Relaxed structures: R-3m PtTe(0001) on P-3m1 MgI2(0001)

1 cell of PtTe(0001) on 1 of MgI2(0001), with [11-20] along [11-20]; the film is strained by +4.9% and +4.9% in the plane and −5.6% along its normal. The learned potential PET-MAD placed the film on the substrate, for up to three pairs of terminations. DFT then relaxed up to 6 Å on each side of the interface, with the rest of the substrate held and the rest of the film rigid, and the same atoms of each slab alone.

The interface (6 I, 3 Mg, 4 Pt and 4 Te atoms), relaxed in r2SCAN+rVV10:
17
Lattice="4.1553 0 0 -2.0777 3.5986 0 0 0 43.2" pbc="T T F"
I 2.075 1.196 6.505
Mg 2.073 3.593 8.159
I -0.005 2.395 9.819
I 2.078 1.2 13.34
Mg 0 0 15.005
I 0 2.399 16.671
I 0.023 0.01 20.168
Mg 0.023 2.409 21.832
I 2.1 1.21 23.496
Te 0.018 2.407 26.759
Pt 0.02 0.007 27.866
Pt 2.095 1.208 29.249
Te 0.004 2.415 30.413
Te -1.889 3.516 33.082
Pt 2.265 1.114 34.222
Pt 0.186 2.313 35.636
Te -1.893 3.512 36.734

The strained slab of R-3m PtTe(0001) alone (4 Pt and 4 Te atoms), relaxed in r2SCAN+rVV10:
8
Lattice="4.1553 0 0 -2.0777 3.5986 0 0 0 23.04" pbc="T T F"
Te -0.021 2.441 6.515
Pt -0.019 0.04 7.642
Pt 2.056 1.242 9.019
Te -0.035 2.448 10.182
Te 0.054 0.009 12.855
Pt 2.131 1.206 13.995
Pt 0.051 2.405 15.409
Te 0.05 0.005 16.507
